Relaxed structures from a DFT study of the reaction Si-H + HF → Si-F + H2 of one molecule with one Si-H bond in hydrogenated amorphous silicon carbide (SiC:H) with 42% H (modelled as Si40C44H60)

They can include metastable forms, forms that only their symmetry keeps from distorting, and reference structures, such as a clean host or a free molecule. Many lattices were held, and may come from another functional. Learned potentials proposed many of the starting structures, and made any amorphous part.

A cell of the film after the reaction, with the volatile product taken out (44 C, 1 F, 59 H and 40 Si atoms), relaxed in r2SCAN+rVV10:
144
Lattice="10.943 0.0954 0.0464 0.0958 11.2304 -0.11 0.0471 -0.1086 11.5707" pbc="T T T"
Si 9.616 3.066 0.032
Si 8.394 5.707 0.042
H 0.748 7.259 0.001
C 7.888 3.915 0.063
H 7.159 7.849 0.104
H 7.893 10.834 0.098
C 6.883 6.792 0.218
H 5.594 10.965 0.238
F 3.08 1.007 0.351
Si 4.031 4.301 0.378
H 10.068 9.638 0.412
C 10.861 10.38 0.566
Si 1.582 9.452 0.715
Si 3.07 6.819 0.837
C 1.387 7.605 0.817
H 2.789 3.801 1.032
H 10.611 5.862 1.052
C 4.484 8.013 1.163
C 6.991 1.751 1.515
C 9.6 5.858 1.471
H 10.62 10.954 1.47
H 6.028 1.227 1.605
Si 6.929 3.668 1.685
C 5.349 4.776 1.673
Si 5.828 6.702 1.729
H 0.349 2.799 1.79
C 10.193 2.922 1.814
H 0.902 7.319 1.752
H 9.463 6.831 1.941
H 2.999 5.885 1.996
H 2.795 11.098 2.088
C 2.464 10.065 2.238
H 9.839 2.022 2.331
H 7.58 1.364 2.362
H 4.863 4.481 2.612
Si 9.571 4.462 2.718
H 10.173 8.487 2.736
Si 3.873 8.923 2.659
H 7.671 7.612 3.01
H 1.774 10.071 3.091
C 7.803 4.192 3.302
H 4.648 1.06 3.409
C 6.724 7.167 3.365
H 3.235 7.772 3.399
H 9.348 0.128 3.844
H 10.505 4.753 3.847
C 10.398 8.158 3.754
H 7.835 3.294 3.945
H 10.181 7.095 3.856
H 0.539 8.182 3.854
C 5 9.639 3.918
H 4.644 5.547 3.995
H 0.177 10.842 3.986
H 2.156 1.365 4.139
H 5.348 2.721 4.304
H 7.531 0.384 4.411
Si 7.04 5.612 4.352
Si 5.104 0.178 4.511
C 10.13 10.986 4.503
Si 6.223 8.476 4.681
C 5.215 5.333 4.908
Si 9.617 9.269 5.014
H 2.672 3.647 5.069
C 6.794 0.581 5.196
H 9.269 5.762 5.236
H 2.482 8.985 5.296
H 6.87 1.642 5.443
Si 4.994 3.583 5.449
H 2.927 6.598 5.384
C 7.789 9.098 5.511
Si 3.888 9.46 5.464
Si 2.514 1.357 5.588
H 9.828 2.258 5.629
H 1 5.72 5.839
C 8.311 5.915 5.754
C 3.842 0.09 5.927
C 3.155 3.14 5.934
Si 10.16 0.882 6.093
H 0.301 4.127 6.098
Si 4.237 6.436 6.081
H 1.329 10.808 6.124
C 5.017 8.116 6.229
C 1.055 0.631 6.535
Si 7.422 10.707 6.52
C 0.83 4.949 6.599
Si 8.427 7.684 6.631
H 0.117 7.975 6.716
C 10.119 8.625 6.716
C 6.277 3.618 6.817
Si 7.95 4.514 7.052
H 6.508 2.611 7.177
Si 2.438 4.285 7.309
H 10.016 3.053 7.444
H 0.162 5.353 7.367
C 8.957 0.245 7.461
H 5.305 1.589 7.53
Si 4.53 0.356 7.613
C 3.832 5.522 7.673
C 5.989 10.354 7.826
C 9.106 3.253 8.021
H 1.399 7.065 7.987
Si 5.749 8.453 7.952
H 2.823 9.39 8.061
Si 9.935 9.944 8.098
Si 5.147 4.264 8.185
C 7.478 7.725 8.259
Si 1.374 0.607 8.367
H 9.483 3.865 8.848
Si 7.744 5.929 8.807
Si 8.682 1.577 8.87
H 0.531 1.714 8.853
C 3.226 0.824 8.968
C 1.7 7.269 9.02
C 0.523 10.375 9.023
C 2.169 3.647 9.069
Si 3.425 6.527 9.227
Si 1.888 9.113 9.22
Si 3.757 2.674 9.35
H 1.244 3.113 9.257
Si 8.206 9.112 9.421
C 6.297 4.895 9.493
C 4.862 7.733 9.494
Si 6.563 10.863 9.515
H 2.115 4.55 9.687
H 10.026 5.317 9.737
H 0.964 6.79 9.669
C 7.038 1.443 9.796
C 9.214 6.009 9.97
H 9.634 7.018 9.954
Si 6.555 3.244 10.403
Si 5.591 6.266 10.505
Si 3.475 -0.035 10.633
C 9.53 1.368 10.634
H 8.649 8.611 10.745
Si 10.934 0.179 10.79
C 2.733 9.565 10.792
C 5.286 10.515 10.829
C 4.795 2.846 10.935
H 1.191 0.924 10.98
H 10.65 3.872 10.973
C 3.803 5.753 10.951
Si 4.481 8.82 11.012
Si 7.87 0.948 11.463
H 4.812 1.962 11.569

A cell of the film with the gas or its products, at a minimum along the reaction's path (44 C, 1 F, 61 H and 40 Si atoms), relaxed in r2SCAN+rVV10:
146
Lattice="11.5108 0.0147 0.3365 0.017 11.3964 0.351 0.337 0.3487 11.2962" pbc="T T T"
C 2.801 0.78 0.324
H 0.6 6.475 0.316
H 7.346 1.242 0.408
Si 1.04 1.462 0.48
H 10.139 3.818 0.488
H 3.017 4.327 0.536
C 3.968 3.783 0.571
H 6.539 8.068 0.567
H 8.855 6.185 0.658
C 11.073 0.326 1.047
C 7.952 0.494 0.966
Si 10.271 8.074 1.008
H 5.28 10.144 1.14
Si 9.529 1.48 1.277
H 6.851 5.35 1.471
H 4.263 3.667 1.619
C 9.362 6.565 1.555
Si 1.61 8.917 1.749
H 10.117 5.806 1.815
C 0.976 2.525 2.033
H 1.711 3.341 2.064
C 5.182 10.505 2.171
Si 6.655 0.157 2.329
H 1.839 5.706 2.262
H 4.634 6.69 2.315
Si 3.505 11.428 2.293
H 6.623 8.442 2.419
H 6.134 1.547 2.538
H 11.5 3 2.502
H 7.701 4.258 2.547
C 7.101 5.179 2.528
C 11.16 8.906 2.482
H 9.566 1.992 2.679
Si 2.244 7.05 2.756
H 8.207 8.986 2.821
Si 10.956 10.688 2.911
H 6.168 4.981 3.049
Si 8.217 6.637 2.988
C 2.692 9.87 2.968
H 3.707 2.264 3.119
C 4.115 7.199 3.143
C 7.401 8.314 3.178
Si 4.359 9.115 3.248
C 3.286 1.27 3.313
H 9.576 10.867 3.411
Si 1.437 1.475 3.58
H 11.333 4.966 3.866
C 0.576 11.175 4.061
H 3.777 0.882 4.214
C 1.161 7.727 4.237
H 4.053 4.803 4.343
Si 10.807 8.097 4.255
H 1.811 5.076 4.353
C 7.229 11.014 4.403
C 9.312 6.65 4.51
Si 1.74 9.697 4.538
H 8.265 11.323 4.544
H 6.606 0.234 4.733
H 0.55 3.419 4.674
Si 4.449 6.197 4.733
H 8.475 3.719 4.802
Si 6.856 9.208 4.767
H 6.407 4.809 4.962
Si 10.387 5.248 4.987
C 5.008 9.265 4.986
H 9.725 0.442 5.123
C 1.17 2.619 5.09
H 5.797 2.597 5.147
H 9.935 2.765 5.063
H 2.157 3.09 5.222
Si 1.534 6.213 5.255
C 9.417 3.68 5.365
C 6.209 5.783 5.421
H 4.736 8.302 5.448
H 4.439 0.356 5.848
H 6.123 2.413 5.793
C 10.528 9.171 5.824
Si 10.949 11.051 5.808
Si 7.912 6.588 5.863
C 3.139 6.616 6.11
C 7.503 8.331 6.324
H 5.898 5.503 6.442
C 2.454 9.817 6.432
Si 4.333 10.281 6.393
C 11.416 5.928 6.46
H 8.206 11.494 6.567
Si 0.555 2.141 6.812
H 3.366 5.878 6.893
Si 9.008 9.164 6.948
Si 11.333 7.804 7.04
C 11.491 0.358 7.107
Si 2.273 8.047 7.057
Si 9.107 3.776 7.195
C 8.37 5.536 7.444
C 8.418 10.918 7.472
H 5.319 7.17 7.554
H 8.073 2.818 7.686
H 7.361 5.237 7.789
Si 6.312 8.246 7.774
C 5.436 9.883 7.903
Si 1.472 10.781 7.898
H 3.733 0.398 7.964
H 6.331 1.069 7.99
C 10.756 3.346 8.046
F 1.668 4.781 8.009
Si 11.591 4.985 8.027
C 9.935 8.087 8.279
H 4.505 2.812 8.443
C 2.789 0.298 8.515
Si 6.828 11.058 8.468
Si 9.925 11.409 8.461
Si 2.148 2.067 8.613
Si 8.793 6.737 8.832
H 4.802 9.854 8.8
C 2.682 7.814 8.864
H 3.742 8.035 9.037
C 3.682 3.023 9.14
H 3.522 4.106 9.146
H 2.561 6.739 9.055
H 11.184 5.806 9.179
C 7.244 7.674 9.326
Si 10.353 9.44 9.489
C 0.589 10.059 9.453
C 9.886 0.893 9.72
Si 10.64 2.612 9.813
H 6.558 6.954 9.805
C 0.877 2.039 9.958
H 9.224 5.98 10.039
Si 1.637 8.703 10.138
C 7.19 10.675 10.245
H 11.435 6.986 10.529
H 4.745 10.986 10.491
Si 3.299 11.186 10.642
Si 7.639 8.914 10.686
H 5.612 1.972 10.846
H 6.34 11.057 10.812
Si 11.551 11.707 10.812
Si 4.222 2.527 10.899
C 0.451 7.56 10.956
Si 8.744 11.235 11.095
C 9.439 9.406 11.152
H 8.857 3.674 11.257
C 9.895 3.331 11.374
H 5.059 4.764 11.379
C 2.711 9.556 11.358
H 3.641 8.977 11.521

A cell of the film after the reaction, with the volatile product taken out (44 C, 1 F, 59 H and 40 Si atoms), relaxed in r2SCAN+rVV10:
144
Lattice="11.5108 0.0147 0.3365 0.017 11.3964 0.351 0.337 0.3487 11.2962" pbc="T T T"
C 2.801 0.779 0.324
H 0.6 6.475 0.316
H 7.346 1.242 0.408
Si 1.04 1.462 0.479
H 10.138 3.818 0.487
H 3.019 4.327 0.536
C 3.969 3.782 0.572
H 6.539 8.068 0.567
H 8.855 6.185 0.659
C 11.073 0.326 1.047
C 7.952 0.493 0.966
Si 10.271 8.073 1.008
H 5.28 10.145 1.141
Si 9.529 1.479 1.277
H 6.845 5.361 1.472
H 4.265 3.667 1.619
C 9.362 6.566 1.555
Si 1.61 8.916 1.749
H 10.116 5.807 1.816
C 0.975 2.525 2.032
H 1.71 3.341 2.063
C 5.182 10.506 2.172
Si 6.654 0.159 2.328
H 1.841 5.705 2.263
H 4.635 6.69 2.316
Si 3.505 11.428 2.293
H 6.627 8.448 2.419
H 6.133 1.549 2.535
H 11.5 3 2.5
H 7.697 4.266 2.543
C 7.097 5.186 2.527
C 11.16 8.906 2.482
H 9.567 1.99 2.679
Si 2.244 7.049 2.757
H 8.211 8.992 2.821
Si 10.956 10.687 2.91
Si 8.217 6.641 2.988
C 2.692 9.869 2.968
H 3.707 2.263 3.121
H 6.166 4.987 3.051
C 4.116 7.199 3.144
C 7.404 8.32 3.178
Si 4.36 9.116 3.248
C 3.284 1.27 3.313
H 9.576 10.865 3.411
Si 1.435 1.475 3.58
H 11.333 4.966 3.866
C 0.575 11.175 4.061
H 3.774 0.881 4.213
C 1.162 7.727 4.238
H 4.046 4.802 4.341
Si 10.807 8.097 4.255
H 1.811 5.076 4.354
C 7.228 11.019 4.405
C 9.312 6.649 4.51
Si 1.74 9.698 4.537
H 8.265 11.326 4.543
H 6.608 0.243 4.735
H 0.548 3.418 4.673
Si 4.447 6.193 4.733
H 8.477 3.72 4.8
Si 6.857 9.211 4.768
H 6.398 4.789 4.973
Si 10.388 5.248 4.987
C 5.008 9.267 4.986
H 9.725 0.441 5.122
C 1.169 2.619 5.089
H 9.937 2.765 5.063
H 2.155 3.091 5.219
Si 1.534 6.212 5.256
C 9.418 3.68 5.365
C 6.206 5.769 5.425
H 4.737 8.303 5.448
H 4.453 0.361 5.847
C 10.528 9.171 5.824
Si 10.949 11.051 5.807
Si 7.911 6.583 5.863
C 3.139 6.615 6.11
C 7.502 8.327 6.322
H 5.895 5.505 6.45
C 2.456 9.82 6.431
Si 4.335 10.284 6.393
C 11.416 5.928 6.461
H 8.208 11.49 6.568
Si 0.554 2.141 6.812
H 3.365 5.879 6.894
Si 9.007 9.161 6.947
Si 11.333 7.804 7.04
C 11.491 0.357 7.107
Si 2.274 8.049 7.056
Si 9.107 3.773 7.196
C 8.37 5.534 7.445
C 8.419 10.913 7.472
H 5.317 7.17 7.556
H 8.074 2.816 7.684
H 7.363 5.235 7.791
Si 6.312 8.246 7.773
C 5.436 9.883 7.903
Si 1.473 10.781 7.897
H 3.734 0.398 7.964
H 6.335 1.069 7.982
C 10.756 3.346 8.046
F 1.666 4.782 8.013
Si 11.59 4.985 8.027
C 9.936 8.086 8.279
H 4.504 2.81 8.443
C 2.789 0.299 8.515
Si 6.829 11.058 8.467
Si 9.925 11.408 8.46
Si 2.148 2.067 8.613
Si 8.793 6.736 8.832
H 4.802 9.854 8.8
C 2.683 7.816 8.864
H 3.743 8.036 9.037
C 3.683 3.022 9.141
H 3.524 4.105 9.146
H 2.562 6.74 9.054
H 11.18 5.805 9.179
C 7.245 7.674 9.326
Si 10.354 9.439 9.489
C 0.59 10.059 9.453
C 9.886 0.892 9.719
Si 10.64 2.611 9.813
H 6.559 6.954 9.805
C 0.877 2.038 9.958
H 9.223 5.981 10.041
Si 1.638 8.703 10.138
C 7.19 10.676 10.245
H 11.436 6.985 10.528
H 4.745 10.987 10.491
Si 3.299 11.185 10.643
Si 7.639 8.914 10.685
H 5.611 1.97 10.847
H 6.34 11.058 10.811
Si 11.551 11.706 10.812
Si 4.222 2.526 10.9
C 0.452 7.559 10.956
Si 8.744 11.235 11.095
C 9.44 9.406 11.152
H 8.856 3.673 11.256
C 9.894 3.331 11.374
H 5.061 4.762 11.379
C 2.712 9.555 11.358
H 3.641 8.977 11.521

A cell of the film after the reaction, with the volatile product taken out (44 C, 1 F, 59 H and 40 Si atoms), relaxed in r2SCAN+rVV10:
144
Lattice="11.5108 0.0147 0.3365 0.017 11.3964 0.351 0.337 0.3487 11.2962" pbc="T T T"
C 2.817 0.774 0.317
H 0.616 6.469 0.305
H 7.362 1.237 0.401
Si 1.056 1.457 0.471
H 10.155 3.812 0.481
C 4.031 3.758 0.581
H 3.084 4.309 0.591
H 6.557 8.063 0.559
H 8.872 6.178 0.652
C 11.089 0.321 1.04
C 7.968 0.488 0.959
Si 10.287 8.068 1
H 5.296 10.14 1.133
Si 9.545 1.474 1.27
H 6.855 5.359 1.47
C 9.379 6.56 1.548
H 4.366 3.622 1.613
Si 1.626 8.911 1.742
H 10.134 5.802 1.809
C 0.991 2.52 2.024
H 1.728 3.336 2.055
C 5.198 10.501 2.164
Si 6.671 0.153 2.321
H 1.856 5.701 2.253
H 4.65 6.685 2.309
Si 3.521 11.423 2.286
H 6.629 8.425 2.417
H 6.149 1.543 2.53
H 11.516 2.997 2.492
H 7.716 4.26 2.53
C 7.115 5.18 2.523
C 11.177 8.9 2.475
H 9.584 1.985 2.672
Si 2.26 7.044 2.749
H 8.211 8.988 2.8
Si 10.971 10.682 2.902
Si 8.235 6.635 2.981
C 2.708 9.865 2.961
H 3.721 2.259 3.112
H 6.188 4.979 3.053
C 4.131 7.194 3.137
C 7.415 8.311 3.169
Si 4.375 9.111 3.241
C 3.299 1.265 3.305
H 9.592 10.861 3.404
Si 1.451 1.47 3.572
H 11.349 4.962 3.859
C 0.591 11.17 4.053
H 3.789 0.878 4.206
C 1.177 7.722 4.229
Si 10.823 8.092 4.248
H 4.062 4.797 4.333
H 1.827 5.072 4.345
C 7.245 11.012 4.397
C 9.328 6.645 4.503
Si 1.756 9.694 4.531
H 8.284 11.317 4.534
H 6.628 0.236 4.729
H 0.567 3.416 4.665
Si 4.463 6.188 4.726
H 8.494 3.714 4.791
Si 6.872 9.205 4.76
H 6.412 4.78 4.979
Si 10.404 5.243 4.979
C 5.024 9.262 4.979
H 9.741 0.438 5.115
C 1.185 2.615 5.081
H 9.954 2.761 5.056
H 2.173 3.083 5.212
Si 1.55 6.208 5.248
C 9.434 3.675 5.358
C 6.222 5.766 5.421
H 4.752 8.299 5.441
H 4.467 0.356 5.837
C 10.544 9.167 5.817
Si 10.965 11.047 5.8
Si 7.927 6.579 5.856
C 3.154 6.61 6.103
C 7.518 8.323 6.315
H 5.909 5.514 6.448
C 2.472 9.816 6.424
Si 4.351 10.28 6.385
C 11.432 5.923 6.453
H 8.224 11.486 6.56
Si 0.571 2.138 6.804
H 3.38 5.874 6.887
Si 9.023 9.157 6.94
Si 11.349 7.8 7.032
Si 2.29 8.045 7.049
C 11.507 0.354 7.099
Si 9.122 3.769 7.188
C 8.387 5.53 7.439
H 5.331 7.169 7.55
C 8.435 10.91 7.464
H 8.088 2.813 7.676
H 7.379 5.23 7.784
Si 6.327 8.243 7.766
C 5.453 9.88 7.895
Si 1.489 10.778 7.89
H 3.752 0.396 7.957
H 6.351 1.066 7.976
C 10.771 3.341 8.039
F 1.678 4.786 8.011
Si 11.603 4.981 8.021
C 9.952 8.083 8.272
H 4.512 2.854 8.441
C 2.807 0.297 8.508
Si 6.846 11.055 8.459
Si 9.941 11.404 8.453
Si 2.163 2.064 8.607
Si 8.809 6.732 8.825
H 4.819 9.852 8.792
C 2.7 7.814 8.856
H 2.587 6.737 9.047
H 3.759 8.042 9.026
C 3.686 3.032 9.144
H 3.503 4.111 9.172
H 11.182 5.801 9.168
C 7.261 7.67 9.317
C 0.606 10.055 9.444
Si 10.37 9.435 9.481
C 9.901 0.887 9.712
Si 10.655 2.607 9.806
H 6.576 6.95 9.796
C 0.892 2.032 9.95
H 9.237 5.979 10.035
Si 1.654 8.698 10.13
C 7.206 10.671 10.237
H 11.451 6.981 10.518
H 4.761 10.979 10.485
Si 3.315 11.18 10.635
Si 7.656 8.909 10.677
H 5.625 1.944 10.812
H 6.356 11.051 10.803
Si 11.566 11.702 10.804
Si 4.244 2.516 10.891
C 0.467 7.554 10.946
C 9.456 9.402 11.144
Si 8.759 11.23 11.088
H 8.873 3.669 11.251
C 9.911 3.326 11.367
H 5.107 4.742 11.371
C 2.727 9.55 11.351
H 3.657 8.972 11.513
